Relaxed point defects in In2Al2Ga4SbAs7 (Pm)

Each is one defect in a periodic cell, named by the atoms that it adds and removes. Nearby atoms may have rearranged, and its site needn't be the most stable one. Unless it was free, the lattice is the bulk crystal's, which may come from another functional.

One interstitial H atom (Al6As21Ga12HIn6Sb3, charge +1), loosely relaxed in r2SCAN+rVV10:
49
Lattice="-7.1128 0 -6.7535 -0.0034 8.1932 -6.7499 7.106 -8.1932 -6.7464" pbc="T T T"
Sb -1.139 0.038 -17.572
Al 1.393 0.02 -16.858
Ga -2.478 2.203 -16.915
As -2.409 2.185 -14.45
As 1.409 0.029 -14.406
As 1.184 -4.059 -14.24
In -1.143 0.022 -13.678
Al -1.149 -4.001 -13.475
Ga 2.414 -2.023 -13.481
In 6.277 -0.47 -13.506
Ga 2.309 2.129 -13.481
Al -1.214 4.107 -13.516
Ga -4.633 6.124 -13.515
As 2.375 -6.154 -11.054
As 5.791 -4.052 -11.068
As -4.693 2.027 -11.054
As -1.33 4.112 -11.06
As -1.327 -4.043 -11.042
As 2.413 -1.972 -11.023
As 2.388 2.027 -11.03
As -4.701 6.215 -11.049
Sb -1.135 0.027 -10.893
Ga 4.634 -6.006 -10.222
Ga -2.448 6.069 -10.171
In 1.115 -4.061 -10.109
Ga -2.465 -2.094 -10.139
Ga 4.655 -2.127 -10.121
Al 1.363 0.018 -10.104
Ga -2.449 2.152 -10.145
In -5.981 4.111 -10.137
In 1.11 4.124 -10.114
As 4.549 -5.745 -7.746
As -2.378 -2.17 -7.68
As 4.694 -2.154 -7.664
As -5.587 0.018 -7.698
As 1.39 0.027 -7.651
As -2.41 2.157 -7.682
As -2.437 5.942 -7.706
As 1.138 -4.042 -7.473
As 1.174 4.119 -7.475
H 5.121 -7.094 -7.414
In -1.142 0.004 -6.897
Ga 2.412 -2.025 -6.753
Ga -4.682 2.126 -6.759
Ga 2.423 2.094 -6.771
Al -1.193 4.058 -6.775
As 2.402 -1.984 -4.292
Sb -1.144 0.038 -4.099
Al 1.381 0.022 -3.399

One interstitial H atom (Al6As21Ga12HIn6Sb3, charge -1), loosely relaxed in r2SCAN+rVV10:
49
Lattice="-7.1128 0 -6.7535 -0.0034 8.1932 -6.7499 7.106 -8.1932 -6.7464" pbc="T T T"
Sb -1.179 -0.004 -17.608
Al 1.337 -0.035 -16.852
Ga -2.483 2.134 -16.781
As 1.367 -0.016 -14.392
As -2.317 2.389 -14.331
As 1.15 -4.126 -14.216
In -1.197 0.104 -13.683
In 5.931 -0.014 -13.646
Al -1.219 -4.08 -13.508
Ga 2.376 -2.08 -13.496
Ga 2.445 2.026 -13.496
Ga -4.764 6.11 -13.518
Al -0.96 4.55 -13.321
As -1.372 -4.126 -11.057
As 2.365 -6.223 -11.045
As 5.741 -4.121 -11.034
As 2.386 -2.02 -11.026
As -4.746 1.953 -11.036
As 2.396 1.985 -11.017
As -1.405 4.016 -10.978
As -4.737 6.161 -11.037
Sb -1.174 -0.039 -10.892
Ga -2.526 -2.171 -10.179
Ga 4.61 -6.084 -10.122
In 1.082 -4.125 -10.145
Ga 4.64 -2.161 -10.107
Al 1.339 -0.019 -10.114
Ga -2.516 2.059 -10.079
In -6.02 4.058 -10.12
In 1.057 4.065 -10.103
Ga -2.482 6.007 -10.113
As 4.708 -6.026 -7.661
As -2.519 -2.172 -7.736
As -5.767 -0.029 -7.678
As 1.416 0.008 -7.663
As 4.713 -2.139 -7.647
As -2.426 2.118 -7.626
As -2.446 6.001 -7.645
As 1.245 -4.177 -7.529
As 1.122 4.063 -7.453
In -1.128 -0.109 -6.905
Ga 2.375 -2.105 -6.8
Ga -4.71 2.024 -6.769
Ga 2.486 2.082 -6.769
Al -1.247 4.071 -6.751
H -0.204 -2.273 -6.006
As 2.335 -2.046 -4.328
Sb -1.207 -0.022 -4.128
Al 1.306 -0.052 -3.391

One interstitial H atom (Al6As21Ga12HIn6Sb3, atomic moments summing to 0.5 μB), loosely relaxed in r2SCAN+rVV10:
49
Lattice="-7.1128 0 -6.7535 -0.0034 8.1932 -6.7499 7.106 -8.1932 -6.7464" pbc="T T T"
Sb -1.226 0.068 -17.596
Al 1.292 0.017 -16.86
Ga -2.547 2.214 -16.904
As 1.335 -0.005 -14.405
As -2.456 2.167 -14.443
As 1.117 -4.095 -14.244
In -1.206 -0.014 -13.689
Ga -4.644 6.125 -13.558
Al -1.216 -4.072 -13.487
Ga 2.332 -2.055 -13.488
Ga 2.299 2.069 -13.481
Al -1.228 4.072 -13.513
As 5.714 -4.058 -11.066
As -4.749 2.029 -11.061
As -1.397 4.117 -11.063
As -4.793 6.224 -11.088
As 2.336 -6.177 -11.046
As -1.373 -4.05 -11.048
As 2.35 -1.98 -11.026
As 2.317 2.027 -11.022
Sb -1.198 0.03 -10.9
Ga 4.595 -6.032 -10.183
In -6.052 4.116 -10.154
Ga -2.546 6.07 -10.182
In 1.072 -4.082 -10.115
Ga -2.505 -2.103 -10.139
Ga 4.604 -2.108 -10.118
Al 1.303 0.008 -10.104
Ga -2.509 2.156 -10.129
In 1.038 4.126 -10.112
As 4.55 -5.891 -7.703
As -2.369 -2.199 -7.686
As 4.645 -2.2 -7.661
As -5.583 0.022 -7.722
As -2.418 2.174 -7.666
As -2.551 5.955 -7.74
As 1.359 0.004 -7.65
As 1.125 -4.096 -7.477
As 1.141 4.116 -7.48
H 5.202 -7.214 -7.329
In -1.176 0.001 -6.901
Ga 2.368 -2.062 -6.752
Ga -4.702 2.109 -6.764
Ga 2.382 2.09 -6.78
Al -1.235 4.131 -6.778
In -0.605 7.239 -6.575
As 2.355 -1.991 -4.29
Sb -1.188 0.016 -4.107
Al 1.335 0.022 -3.399
